Relaxed surfaces of Sn4S5 (I4/m)

Miller indices refer to the conventional cell with roughly a = 8.9 Å, c = 5.6 Å. A slab's termination, or an adsorbate's site, needn't be the most stable one. Unless it was free, the lattice is the bulk crystal's, which may come from another functional.

A (100) slab with S3Sn4 beyond the crystal's formula (13 S and 12 Sn atoms), relaxed in r2SCAN+rVV10:
25
Lattice="5.5633 0 0 0 8.82 0 0 0 26.7545" pbc="T T F"
Sn 0 8.44 7.116
S 2.782 8.522 7.322
S 0 1.866 8.4
Sn 2.782 2.077 8.429
S 0 7.275 9.438
Sn 2.782 7.144 9.517
S 2.782 0.715 10.713
Sn 0 0.814 10.798
Sn 2.782 3.745 11.557
S 0 3.35 11.757
Sn 0 6.292 12.54
S 2.782 6.077 12.786
S 0 0 13.377
S 2.782 2.743 13.969
Sn 0 2.528 14.215
S 0 5.47 14.998
Sn 2.782 5.075 15.197
Sn 0 8.006 15.956
S 2.782 8.105 16.041
Sn 2.782 1.676 17.237
S 0 1.545 17.317
Sn 2.782 6.743 18.326
S 0 6.954 18.354
S 2.782 0.298 19.432
Sn 0 0.38 19.638

A (100) slab with S4Sn4 beyond the crystal's formula (24 S and 20 Sn atoms), relaxed in r2SCAN+rVV10:
44
Lattice="5.5633 0 0 0 17.64 0 0 0 25.8491" pbc="T T F"
Sn 0 11.534 7.066
S 2.782 11.311 7.517
S 0 13.964 7.815
Sn 2.782 13.94 8.212
Sn 0 7.939 8.84
Sn 0 16.913 8.881
S 2.782 16.595 9.066
S 2.782 8.207 9.185
S 0 10.469 9.542
Sn 2.782 2.065 9.761
Sn 2.782 10.66 9.93
S 0 1.711 10.014
S 2.782 13.124 10.697
S 2.782 4.442 10.923
S 0 7.231 11.33
S 0 15.987 11.387
Sn 2.782 7.012 11.529
Sn 2.782 15.854 11.497
S 2.782 0.901 12.172
Sn 0 0.83 12.406
S 2.782 9.856 12.4
Sn 0 9.641 12.557
Sn 2.782 3.589 13.292
S 0 3.374 13.449
Sn 2.782 12.4 13.443
S 0 12.329 13.678
Sn 0 6.218 14.321
Sn 0 15.016 14.352
S 2.782 5.999 14.519
S 2.782 14.883 14.462
S 0 8.788 14.926
S 0 0.106 15.152
S 2.782 11.519 15.835
Sn 0 2.57 15.92
Sn 0 11.165 16.088
S 2.782 2.761 16.307
S 0 5.023 16.664
S 0 14.275 16.783
Sn 2.782 5.291 17.009
Sn 2.782 13.957 16.968
Sn 0 16.93 17.637
S 2.782 16.906 18.034
S 0 1.919 18.332
Sn 2.782 1.696 18.783

A (100) slab with S2Sn4 beyond the crystal's formula (22 S and 20 Sn atoms), relaxed in r2SCAN+rVV10:
42
Lattice="5.5633 0 0 0 17.64 0 0 0 26.7545" pbc="T T F"
Sn 0 0.112 7.065
S 2.782 0.01 7.275
S 0 2.192 8.632
Sn 2.782 2.325 8.558
Sn 2.782 16.126 9.347
S 0 16.37 9.254
Sn 2.782 6.966 10.002
S 0 6.848 10.185
S 2.782 9.458 10.375
S 2.782 0.773 10.712
Sn 0 9.425 10.793
Sn 0 0.878 10.873
Sn 2.782 12.447 11.387
S 0 12.298 11.524
Sn 2.782 3.656 11.702
S 0 3.446 11.993
Sn 0 15.081 12.316
S 2.782 14.829 12.649
S 2.782 6.126 12.716
Sn 0 6.221 12.73
S 0 0 13.377
S 0 8.82 13.377
Sn 0 11.419 14.025
S 2.782 11.514 14.039
S 2.782 2.811 14.105
Sn 0 2.558 14.438
S 0 14.194 14.761
Sn 2.782 13.984 15.053
S 0 5.342 15.231
Sn 2.782 5.193 15.368
Sn 0 16.762 15.881
Sn 0 8.215 15.961
S 2.782 16.867 16.043
S 2.782 8.182 16.379
S 0 10.792 16.569
Sn 2.782 10.674 16.752
Sn 2.782 1.514 17.408
S 0 1.27 17.501
S 0 15.447 18.123
Sn 2.782 15.315 18.196
S 2.782 17.63 19.48
Sn 0 17.528 19.69

A (100) slab with S3Sn4 beyond the crystal's formula (28 S and 24 Sn atoms), relaxed in r2SCAN+rVV10:
52
Lattice="5.5633 0 0 0 17.64 0 0 0 26.7545" pbc="T T F"
Sn 0 17.249 7.043
Sn 0 8.26 7.158
S 2.782 16.941 7.353
S 2.782 8.132 7.545
Sn 2.782 2.125 7.999
Sn 2.782 10.68 8.108
S 0 1.855 8.414
S 0 10.589 8.377
S 0 16.103 9.344
S 2.782 4.487 9.428
S 0 7.26 9.506
Sn 2.782 16.056 9.662
Sn 2.782 7.132 9.944
S 2.782 1.132 10.453
S 2.782 10.053 10.621
Sn 0 0.824 10.765
Sn 0 9.669 10.786
Sn 2.782 12.747 11.337
Sn 2.782 3.661 11.689
S 0 12.211 11.718
S 0 3.34 11.825
Sn 0 15.159 12.467
Sn 0 6.256 12.586
S 2.782 15.168 12.922
S 2.782 5.865 12.986
S 0 0 13.377
S 0 8.82 13.377
S 2.782 2.472 13.833
S 2.782 11.775 13.768
Sn 0 11.384 14.168
Sn 0 2.481 14.288
S 0 14.299 14.93
S 0 5.429 15.037
Sn 2.782 13.978 15.065
Sn 2.782 4.893 15.417
Sn 0 7.971 15.969
Sn 0 16.816 15.989
S 2.782 7.587 16.133
S 2.782 16.508 16.302
Sn 2.782 10.508 16.81
Sn 2.782 1.584 17.093
S 0 10.38 17.249
S 2.782 13.153 17.326
S 0 1.537 17.411
S 0 15.785 18.341
S 0 7.051 18.377
Sn 2.782 6.96 18.647
Sn 2.782 15.515 18.756
S 2.782 9.508 19.21
S 2.782 0.699 19.402
Sn 0 9.379 19.596
Sn 0 0.39 19.712

A (100) slab with S4Sn6 beyond the crystal's formula (24 S and 22 Sn atoms), relaxed in r2SCAN+rVV10:
46
Lattice="10.428 0 0 4.492 9.4109 0 0 0 25.8491" pbc="T T F"
Sn 9.535 6.039 7.142
S 8.245 8.215 7.16
S 11.711 7.264 7.784
Sn 5.849 0.154 7.963
Sn 2.707 5.199 8.392
Sn 14.275 9.04 8.83
Sn 6.575 4.119 8.925
S 4.931 6.475 8.987
S 8.242 1.949 9.09
S 8.667 5.536 9.629
Sn 7.537 8.101 9.744
S 1.441 0.927 9.837
Sn 10.489 3.325 9.767
S 9.717 9.345 10.448
S 12.603 4.937 10.891
S 13.533 8.584 11.314
Sn 7.362 1.332 11.45
S 5.951 3.847 11.449
Sn 4.431 6.152 11.553
S 9.76 2.922 12.211
Sn 0.798 0.498 12.365
Sn 8.15 5.187 12.456
S 6.713 7.584 12.497
S 2.993 1.827 13.352
Sn 11.984 4.223 13.393
Sn 8.908 8.913 13.484
S 10.374 6.489 13.638
Sn 5.275 3.259 14.297
S 3.755 5.564 14.4
Sn 12.772 8.079 14.399
S 6.601 0.827 14.535
S 7.531 4.474 14.958
S 10.417 0.066 15.401
S 8.265 8.484 16.013
Sn 2.169 1.31 16.105
Sn 9.644 6.086 16.083
S 11.467 3.874 16.22
S 11.892 7.462 16.759
S 4.775 2.936 16.862
Sn 3.131 5.291 16.924
Sn 5.859 0.37 17.019
Sn 6.999 4.212 17.457
Sn 14.285 9.257 17.886
S 8.423 2.147 18.065
S 1.461 1.196 18.689
Sn 10.599 3.372 18.707

A (100) slab with S4Sn4 beyond the crystal's formula (14 S and 12 Sn atoms), relaxed in r2SCAN+rVV10:
26
Lattice="5.5633 0 0 0 8.82 0 0 0 25.8491" pbc="T T F"
Sn 0 2.547 7.162
S 2.782 2.584 7.499
S 0 4.972 7.692
Sn 2.782 5.081 8.147
Sn 0 7.938 8.822
S 2.782 8.204 9.115
S 0 1.681 9.748
Sn 2.782 1.843 9.939
S 2.782 4.294 10.696
S 0 7.186 11.361
Sn 2.782 7.07 11.497
S 2.782 0.856 12.406
Sn 0 0.803 12.507
Sn 2.782 3.607 13.342
S 0 3.554 13.443
Sn 0 6.16 14.352
S 2.782 6.044 14.489
S 0 0.116 15.153
Sn 0 2.567 15.91
S 2.782 2.729 16.101
S 0 5.026 16.734
Sn 2.782 5.292 17.027
Sn 0 8.149 17.702
S 2.782 8.258 18.157
S 0 1.826 18.35
Sn 2.782 1.863 18.687

A (100) slab with S2Sn4 beyond the crystal's formula (22 S and 20 Sn atoms), relaxed in r2SCAN+rVV10:
42
Lattice="8.82 0 0 0 11.1266 0 0 0 24.1413" pbc="T T F"
S 5.423 0.008 7.18
Sn 5.16 8.621 7.523
Sn 5.165 2.487 7.561
Sn 8.073 -0.001 7.845
Sn 7.922 5.563 8.035
S 7.689 8.379 8.178
S 7.674 2.753 8.257
S 1.531 5.553 8.847
Sn 1.993 2.734 8.95
Sn 1.985 8.405 8.981
S 1.862 11.125 9.146
S 4.417 2.837 10.033
S 4.436 8.311 9.975
S 7.271 0.002 10.425
S 7.115 5.565 10.55
Sn 7.03 8.37 10.715
Sn 7.003 2.762 10.771
S 1.042 2.755 11.398
Sn 0.85 5.569 11.422
S 0.985 8.38 11.417
Sn 0.891 0.004 11.456
S 3.368 0.027 12.743
Sn 3.519 2.777 12.685
S 3.425 5.528 12.724
Sn 3.56 8.339 12.719
Sn 6.227 0.02 13.37
Sn 6.2 5.538 13.427
S 6.115 8.344 13.591
S 5.959 2.779 13.716
S 8.813 11.071 14.108
S 8.794 5.597 14.166
S 2.548 2.783 14.996
Sn 2.417 0.048 15.191
Sn 2.425 5.504 15.16
S 2.879 8.355 15.295
S 5.556 0.029 15.884
S 5.541 5.529 15.963
Sn 5.308 8.346 16.106
Sn 5.157 2.782 16.297
Sn 8.065 0.294 16.58
Sn 8.07 5.287 16.618
S 7.807 2.774 16.961

A (101) slab (25 S and 20 Sn atoms), relaxed in r2SCAN+rVV10:
45
Lattice="6.8289 0 0 1.1331 6.7342 0 0 0 36.8732" pbc="T T F"
S 3.98 6.531 6.973
Sn 6.116 5.048 7.549
S 1.836 3.424 8.062
Sn 3.951 1.914 8.292
Sn 2.836 5.619 8.931
S 6.375 0.046 8.969
S 4.818 4.355 9.761
Sn 0.688 2.474 10.312
S 2.73 0.873 10.445
S 2.156 4.173 11.982
Sn 4.438 2.902 12.224
S 6.944 1.136 12.95
Sn 3.418 6.451 13.189
S 5.805 4.673 13.682
Sn 1.034 3.273 14.161
S 3.228 1.897 14.571
Sn 5.645 0.133 15.083
S 2.099 5.372 15.509
S 6.887 2.283 16.472
Sn 2.307 0.909 17.054
S 5.721 6.003 17.61
Sn 1.212 4.441 17.972
S 3.43 2.901 18.437
Sn 5.648 1.361 18.901
S 2.272 6.533 19.263
Sn 4.553 4.893 19.819
S 6.801 3.518 20.401
S 4.76 0.43 21.364
Sn 1.215 5.669 21.79
S 3.632 3.905 22.302
Sn 5.826 2.529 22.712
S 1.054 1.129 23.191
Sn 4.574 6.085 23.685
S 6.745 4.666 23.923
Sn 2.422 2.9 24.649
S 4.703 1.629 24.891
S 4.129 4.929 26.428
Sn 6.171 3.328 26.561
S 2.042 1.447 27.112
Sn 4.024 0.183 27.943
S 7.314 5.756 27.905
Sn 2.908 3.888 28.581
S 5.023 2.378 28.811
Sn 0.743 0.754 29.324
S 4.012 6.005 29.9

A (103) slab (30 S and 24 Sn atoms), relaxed in r2SCAN+rVV10 with the first 20 atoms held:
54
Lattice="8.82 0 0 -4.41 13.5192 0 0 0 24.8083" pbc="T T F"
S 2.726 1.429 10.409
S 1.684 13.235 10.769
Sn -0.83 12.303 10.965
S -3.535 11.424 11.15
Sn 2.583 10.589 11.326
S 0 9.776 11.497
Sn -2.583 8.963 11.668
S 3.535 8.128 11.843
Sn 0.83 7.248 12.028
S -1.684 6.317 12.224
S 1.684 4.604 12.584
Sn -0.83 3.672 12.78
S 5.285 2.793 12.965
Sn 2.583 1.957 13.141
S 0 1.145 13.312
Sn 6.237 0.332 13.482
S -0.875 13.016 13.658
Sn -3.58 12.136 13.843
S 2.726 11.205 14.039
S -2.726 9.492 14.399
Sn -0.541 2.651 7.307
S 0.385 0.256 7.389
S 1.897 3.408 7.368
S 4.988 1.702 7.486
Sn 2.668 0.952 7.957
Sn 1.668 12.818 8.076
S -0.814 12.075 8.25
Sn 5.189 10.861 8.477
S 2.71 10.091 8.787
S -2.68 8.406 9.146
Sn 3.584 7.537 9.19
S 0.826 6.466 9.478
Sn -1.739 5.769 9.555
Sn 1.818 4.109 9.824
S 4.243 4.802 9.842
S -0.68 3.148 9.949
Sn 5.292 2.425 10.09
Sn 3.528 8.496 14.718
S 0.68 7.772 14.859
S 4.577 6.119 14.966
Sn -1.818 6.811 14.984
S -0.826 4.455 15.331
Sn 1.739 5.152 15.253
Sn 5.236 3.383 15.618
S 2.68 2.514 15.663
S 6.11 0.83 16.021
Sn 3.631 0.06 16.331
S -3.596 12.365 16.558
Sn 2.742 11.622 16.732
Sn -2.668 9.968 16.851
S 3.832 9.218 17.322
S -1.897 7.513 17.44
S -0.385 10.665 17.419
Sn 0.541 8.27 17.501

A (141) slab (30 S and 24 Sn atoms), relaxed in r2SCAN+rVV10 with the first 21 atoms held:
54
Lattice="10.418 0 0 0.7227 10.4029 0 0 0 26.9172" pbc="T T F"
Sn 5.901 0.375 11.295
S 4.456 2.666 11.462
Sn 3.011 4.956 11.629
S 1.506 7.352 11.791
Sn 10.399 9.75 11.992
S 8.209 1.582 12.285
S 5.16 6.415 12.636
Sn 3.693 8.649 12.929
S 1.445 0.645 13.13
Sn 10.357 3.041 13.291
S 8.913 5.331 13.459
Sn 7.468 7.621 13.626
S 5.962 10.017 13.787
Sn 3.714 2.013 13.989
S 2.247 4.247 14.281
S 9.616 9.081 14.633
Sn 7.426 0.912 14.925
S 5.901 3.311 15.127
Sn 4.396 5.707 15.288
S 2.951 7.997 15.455
Sn 1.506 10.287 15.623
Sn 7.915 5.818 7.287
S 9.349 2.902 7.481
S 6.669 7.925 7.846
Sn 1.107 4.074 7.997
S 10.44 6.443 8.216
S 6.689 1.08 9.009
Sn 5.193 3.253 8.965
Sn 2.078 7.979 9.2
S 3.812 5.881 9.27
S 10.376 0.022 9.688
Sn 8.945 2.016 9.705
S 7.211 4.912 9.69
Sn 5.863 7.201 9.996
S 4.573 9.387 10.483
S 0.575 3.689 10.575
Sn 9.63 5.981 10.817
S 8.012 8.482 11.178
S 9.699 2.079 15.678
Sn 8.215 4.727 15.944
S 6.806 6.989 16.317
S 2.86 1.265 16.465
Sn 1.605 3.513 16.847
S 10.375 6.291 17.117
S 6.786 0.182 17.232
Sn 8.988 8.579 17.185
Sn 5.366 2.739 17.687
S 3.742 4.857 17.71
Sn 2.199 7.53 17.949
S 0.738 9.711 17.961
Sn 6.067 6.648 18.828
S 7.311 4.402 18.867
Sn 9.571 5.595 19.503
S 8.36 7.863 19.534

A (141) slab (30 S and 24 Sn atoms), relaxed in r2SCAN+rVV10 with the first 20 atoms held:
54
Lattice="10.418 0 0 0.7227 10.4029 0 0 0 26.0585" pbc="T T F"
Sn 9.654 5.984 10.932
S 8.129 8.382 11.133
Sn 5.901 0.375 11.295
S 4.456 2.666 11.462
Sn 3.011 4.956 11.629
S 1.506 7.352 11.791
Sn 10.399 9.75 11.992
S 8.209 1.582 12.285
S 5.16 6.415 12.636
Sn 3.693 8.649 12.929
S 1.445 0.645 13.13
Sn 10.357 3.041 13.291
S 8.913 5.331 13.459
Sn 7.468 7.621 13.626
S 5.962 10.017 13.787
Sn 3.714 2.013 13.989
S 2.247 4.247 14.281
S 9.616 9.081 14.633
Sn 7.426 0.912 14.925
S 5.901 3.311 15.127
Sn 8.439 5.165 7.044
S 9.812 2.841 7.073
S 3.235 2.803 7.436
S 6.742 7.921 7.729
Sn 5.181 9.895 7.715
S 10.742 6.202 7.772
Sn 1.263 3.99 8.144
S 6.291 1.286 8.379
Sn 5.041 3.357 9.101
S 3.903 5.704 9.2
Sn 2.116 8.174 9.291
Sn 8.865 2.096 9.504
S 7.372 4.684 9.485
S 11.045 10.298 9.603
Sn 6.036 7.065 9.931
S 4.49 9.254 10.276
S 0.757 3.578 10.528
Sn 4.547 5.645 15.299
S 2.759 8.078 15.59
Sn 1.629 10.38 15.577
S 9.82 2.113 15.713
Sn 8.479 4.888 16.379
S 6.776 6.88 16.387
S 2.852 1.344 16.472
Sn 1.522 3.547 16.75
Sn 9.155 8.799 17.108
S 7.426 10.391 17.443
Sn 5.442 2.677 17.68
S 3.914 4.899 17.837
S 9.991 6.681 17.933
S 0.806 9.937 17.972
Sn 2.071 7.653 18.077
S 7.402 4.062 18.66
Sn 6.004 6.187 18.812

A (110) slab (15 S and 12 Sn atoms), relaxed in r2SCAN+rVV10 with the first 12 atoms held:
27
Lattice="5.5633 0 0 2.7816 6.2367 0 0 0 31.7509" pbc="T T F"
Sn 2.782 2.413 12.138
S 5.563 2.546 12.068
S 2.782 0 13.377
Sn 5.563 3.823 14.616
S 2.782 3.69 14.685
Sn 2.782 1.239 15.79
S 5.563 1.308 15.923
S 5.563 4.928 17.067
Sn 2.782 4.998 17.2
S 2.782 2.546 18.305
Sn 5.563 2.413 18.374
S 0 0 19.613
S 5.563 0.288 7.365
Sn 2.782 4.118 8.105
S 5.563 3.816 8.748
Sn 5.563 1.328 9.537
S 2.782 1.136 9.828
S 2.782 4.944 10.707
Sn 5.563 5.017 10.991
Sn 2.782 3.834 20.895
S 5.563 3.772 21.104
S 2.782 1.318 22.122
Sn 5.563 1.28 22.084
S 2.782 4.714 23.423
Sn 5.563 4.82 23.583
Sn 2.782 2.288 24.545
S 5.563 2.367 24.487
